Relaxed structures: monolayer ZrSe3 on NiAl(110)

The learned potential PET-MAD placed the sheet on the contact. DFT then relaxed the sheet and the contact's outer planes.

The sheet on a slab of the contact (Al55Ni55Se36Zr12), relaxed in r2SCAN+rVV10:
158
Lattice="7.5221 5.4483 0 -7.5221 10.8965 0 0 0 30.9861" pbc="T T F"
Al 0 0 7.015
Al -0.684 3.962 7.015
Al 2.052 4.458 7.015
Al 4.787 4.953 7.015
Al -4.103 7.429 7.015
Al -1.368 7.925 7.015
Al 1.368 8.42 7.015
Al 4.103 8.915 7.015
Al -4.787 11.392 7.015
Al -2.052 11.887 7.015
Al 0.684 12.382 7.015
Ni 1.026 2.229 7.228
Ni 3.761 2.724 7.228
Ni -2.393 5.696 7.228
Ni 0.342 6.191 7.228
Ni 3.077 6.686 7.228
Ni 5.813 7.182 7.228
Ni -5.813 9.163 7.228
Ni -3.077 9.658 7.228
Ni -0.342 10.154 7.228
Ni 2.393 10.649 7.228
Ni -1.026 14.116 7.228
Al -0.342 1.981 9.163
Al 2.393 2.477 9.163
Ni -2.051 3.715 9.174
Ni 0.684 4.21 9.174
Ni 3.419 4.705 9.174
Ni 6.154 5.201 9.174
Al -3.761 5.448 9.163
Al -1.026 5.944 9.163
Al 1.71 6.439 9.163
Al 4.445 6.934 9.163
Ni -2.735 7.677 9.174
Ni 0 8.172 9.174
Ni 2.735 8.668 9.174
Al -4.445 9.411 9.163
Al -1.71 9.906 9.163
Al 1.026 10.401 9.163
Ni -6.154 11.144 9.174
Ni -3.419 11.64 9.174
Ni -0.684 12.135 9.174
Ni 2.051 12.63 9.174
Al -2.393 13.868 9.163
Al 0.342 14.364 9.163
Al 0 0 11.22
Ni 1.026 2.229 11.195
Ni 3.761 2.724 11.195
Al -0.684 3.962 11.22
Al 2.052 4.458 11.22
Al 4.787 4.953 11.22
Ni -2.393 5.696 11.195
Ni 0.342 6.191 11.195
Ni 3.077 6.686 11.195
Ni 5.813 7.182 11.195
Al -4.103 7.429 11.22
Al -1.368 7.925 11.22
Al 1.368 8.42 11.22
Al 4.103 8.915 11.22
Ni -5.813 9.163 11.195
Ni -3.077 9.658 11.195
Ni -0.342 10.154 11.195
Ni 2.393 10.649 11.195
Al -4.787 11.392 11.22
Al -2.052 11.887 11.22
Al 0.684 12.382 11.22
Ni -1.026 14.116 11.195
Al -0.342 1.981 13.239
Al 2.393 2.477 13.239
Al -3.761 5.448 13.239
Al -1.026 5.944 13.239
Al 1.71 6.439 13.239
Al 4.445 6.934 13.239
Al -4.445 9.411 13.239
Al -1.71 9.906 13.239
Al 1.026 10.401 13.239
Al -2.393 13.868 13.239
Al 0.342 14.364 13.239
Ni -2.051 3.715 13.283
Ni 0.684 4.21 13.283
Ni 3.419 4.705 13.283
Ni 6.154 5.201 13.283
Ni -2.735 7.677 13.283
Ni 0 8.172 13.283
Ni 2.735 8.668 13.283
Ni -6.154 11.144 13.283
Ni -3.419 11.64 13.283
Ni -0.684 12.135 13.283
Ni 2.051 12.63 13.283
Ni 1.033 2.234 15.112
Ni 3.754 2.787 15.236
Al 4.793 4.951 15.248
Ni -2.38 5.69 15.168
Ni 0.291 6.198 15.245
Ni 5.82 7.133 15.208
Ni -5.781 9.16 15.218
Ni -3.115 9.66 15.202
Al 2.021 4.464 15.314
Ni 3.079 6.628 15.279
Al -4.087 7.409 15.283
Al -1.388 7.94 15.287
Al 1.388 8.412 15.267
Ni -0.349 10.098 15.298
Ni 2.41 10.689 15.254
Al -7.49 10.903 15.335
Al -2.056 11.914 15.323
Al 0.669 12.371 15.276
Ni -1.007 14.17 15.27
Al -0.689 3.922 15.358
Al 4.105 8.879 15.353
Al -4.78 11.442 15.383
Se -4.508 9.12 17.315
Se -0.572 6.194 17.498
Se -0.697 9.098 17.62
Se 3.079 11.616 17.571
Se 3.093 3.558 17.658
Se 3.113 6.297 17.692
Se 6.735 6.342 17.677
Se -0.758 11.882 17.705
Se -0.812 14.453 17.674
Se 3.161 8.876 17.803
Se -0.638 3.563 17.869
Se -4.556 11.807 17.893
Zr -2.556 4.936 19.244
Zr -6.427 10.373 19.239
Zr -2.604 10.402 19.214
Zr 1.199 10.374 19.201
Zr 1.246 4.941 19.29
Zr 4.925 4.937 19.283
Se -2.585 7.67 20.133
Se 1.189 7.661 20.221
Se 1.188 13.114 20.168
Se 1.17 2.216 20.304
Se 4.958 7.653 20.301
Se -2.598 13.118 20.269
Se -0.7 10.402 21.147
Se -0.695 4.965 21.215
Se 6.828 4.952 21.244
Se -4.478 10.356 21.17
Se 3.055 10.383 21.176
Se 3.068 4.928 21.273
Zr -4.458 7.661 22.172
Zr -0.709 7.676 22.186
Zr -0.689 13.117 22.217
Zr -0.7 2.225 22.299
Zr 3.054 7.663 22.258
Zr -4.462 13.1 22.278
Se -2.585 6.466 23.765
Se 1.145 6.473 23.809
Se -2.593 8.879 23.76
Se 1.148 8.886 23.8
Se -2.55 11.889 23.823
Se 1.202 11.898 23.774
Se -2.551 14.301 23.837
Se 1.204 14.313 23.78
Se 1.185 1.002 23.872
Se 1.194 3.42 23.877
Se 4.923 6.47 23.869
Se 4.921 8.884 23.858

The sheet on a slab of the contact (Al66Ni66Se36Zr12), relaxed in r2SCAN+rVV10:
180
Lattice="7.5221 5.4483 0 -7.5221 10.8965 0 0 0 33.033" pbc="T T F"
Al -0.342 1.981 7.014
Al 2.393 2.477 7.014
Al -3.761 5.448 7.014
Al -1.026 5.944 7.014
Al 1.71 6.439 7.014
Al 4.445 6.934 7.014
Al -4.445 9.411 7.014
Al -1.71 9.906 7.014
Al 1.026 10.401 7.014
Al -2.393 13.868 7.014
Al 0.342 14.364 7.014
Ni -2.051 3.715 7.222
Ni 0.684 4.21 7.222
Ni 3.419 4.705 7.222
Ni 6.154 5.201 7.222
Ni -2.735 7.677 7.222
Ni 0 8.172 7.222
Ni 2.735 8.668 7.222
Ni -6.154 11.144 7.222
Ni -3.419 11.64 7.222
Ni -0.684 12.135 7.222
Ni 2.051 12.63 7.222
Al 0 0 9.159
Ni 1.026 2.229 9.174
Ni 3.761 2.724 9.174
Al -0.684 3.962 9.159
Al 2.052 4.458 9.159
Al 4.787 4.953 9.159
Ni -2.393 5.696 9.174
Ni 0.342 6.191 9.174
Ni 3.077 6.686 9.174
Ni 5.813 7.182 9.174
Al -4.103 7.429 9.159
Al -1.368 7.925 9.159
Al 1.368 8.42 9.159
Al 4.103 8.915 9.159
Ni -5.813 9.163 9.174
Ni -3.077 9.658 9.174
Ni -0.342 10.154 9.174
Ni 2.393 10.649 9.174
Al -4.787 11.392 9.159
Al -2.052 11.887 9.159
Al 0.684 12.382 9.159
Ni -1.026 14.116 9.174
Al -0.342 1.981 11.209
Al 2.393 2.477 11.209
Ni -2.051 3.715 11.197
Ni 0.684 4.21 11.197
Ni 3.419 4.705 11.197
Ni 6.154 5.201 11.197
Al -3.761 5.448 11.209
Al -1.026 5.944 11.209
Al 1.71 6.439 11.209
Al 4.445 6.934 11.209
Ni -2.735 7.677 11.197
Ni 0 8.172 11.197
Ni 2.735 8.668 11.197
Al -4.445 9.411 11.209
Al -1.71 9.906 11.209
Al 1.026 10.401 11.209
Ni -6.154 11.144 11.197
Ni -3.419 11.64 11.197
Ni -0.684 12.135 11.197
Ni 2.051 12.63 11.197
Al -2.393 13.868 11.209
Al 0.342 14.364 11.209
Ni 1.026 2.229 13.247
Ni 3.761 2.724 13.247
Ni -2.393 5.696 13.247
Ni 0.342 6.191 13.247
Ni 3.077 6.686 13.247
Ni 5.813 7.182 13.247
Ni -5.813 9.163 13.247
Ni -3.077 9.658 13.247
Ni -0.342 10.154 13.247
Ni 2.393 10.649 13.247
Ni -1.026 14.116 13.247
Al 0 0 13.257
Al -0.684 3.962 13.257
Al 2.052 4.458 13.257
Al 4.787 4.953 13.257
Al -4.103 7.429 13.257
Al -1.368 7.925 13.257
Al 1.368 8.42 13.257
Al 4.103 8.915 13.257
Al -4.787 11.392 13.257
Al -2.052 11.887 13.257
Al 0.684 12.382 13.257
Al -0.342 1.981 15.281
Al 2.393 2.477 15.281
Ni -2.051 3.715 15.321
Ni 0.684 4.21 15.321
Ni 3.419 4.705 15.321
Ni 6.154 5.201 15.321
Al -3.761 5.448 15.281
Al -1.026 5.944 15.281
Al 1.71 6.439 15.281
Al 4.445 6.934 15.281
Ni -2.735 7.677 15.321
Ni 0 8.172 15.321
Ni 2.735 8.668 15.321
Al -4.445 9.411 15.281
Al -1.71 9.906 15.281
Al 1.026 10.401 15.281
Ni -6.154 11.144 15.321
Ni -3.419 11.64 15.321
Ni -0.684 12.135 15.321
Ni 2.051 12.63 15.321
Al -2.393 13.868 15.281
Al 0.342 14.364 15.281
Ni 1.034 2.178 17.247
Ni 3.768 2.728 17.15
Ni 0.359 6.185 17.207
Ni -0.382 10.152 17.243
Ni -2.378 5.737 17.293
Ni 3.026 6.694 17.284
Ni 5.814 7.124 17.315
Al -4.119 7.416 17.314
Al -1.352 7.901 17.323
Al 1.348 8.438 17.327
Al 4.123 8.91 17.305
Ni -5.795 9.217 17.31
Ni -3.044 9.653 17.259
Ni 2.387 10.592 17.333
Al -7.517 10.895 17.286
Ni -1.032 14.178 17.272
Al -0.682 3.926 17.391
Al 2.047 4.415 17.402
Al 4.755 4.958 17.355
Al -4.753 11.397 17.372
Al -2.044 11.936 17.424
Al 0.679 12.407 17.361
Se -1.789 9.595 19.37
Se 2.145 6.714 19.53
Se -1.723 6.671 19.622
Se 5.839 6.788 19.729
Se -5.609 9.511 19.711
Se 2.032 9.595 19.668
Se -5.582 12.286 19.721
Se 1.969 12.365 19.75
Se -1.704 14.955 19.701
Se -1.639 3.936 19.838
Se 2.082 4.056 19.908
Se -1.826 12.303 19.927
Zr -3.598 5.421 21.251
Zr 0.165 5.433 21.285
Zr 3.965 5.438 21.321
Zr -7.396 10.884 21.325
Zr -3.696 10.871 21.275
Zr 0.123 10.896 21.256
Se -3.611 8.16 22.212
Se 0.139 8.164 22.178
Se 0.158 2.7 22.339
Se 3.913 8.156 22.262
Se -3.627 13.607 22.34
Se 0.129 13.613 22.308
Se -1.738 5.428 23.224
Se -1.753 10.852 23.213
Se 2.021 10.896 23.197
Se 5.787 5.423 23.311
Se 2.031 5.46 23.255
Se -5.491 10.894 23.284
Zr -1.733 8.155 24.214
Zr 2.016 8.17 24.227
Zr -1.744 2.708 24.296
Zr 2.025 2.718 24.333
Zr -5.487 8.162 24.258
Zr -1.737 13.593 24.313
Se -3.596 6.948 25.82
Se 0.14 6.963 25.809
Se -3.594 9.356 25.825
Se 0.133 9.369 25.805
Se 3.874 9.377 25.844
Se 0.126 1.517 25.909
Se 0.125 3.924 25.899
Se 3.917 3.909 25.916
Se 3.87 6.969 25.852
Se -3.613 12.395 25.912
Se 0.172 12.387 25.867
Se 0.171 14.793 25.878
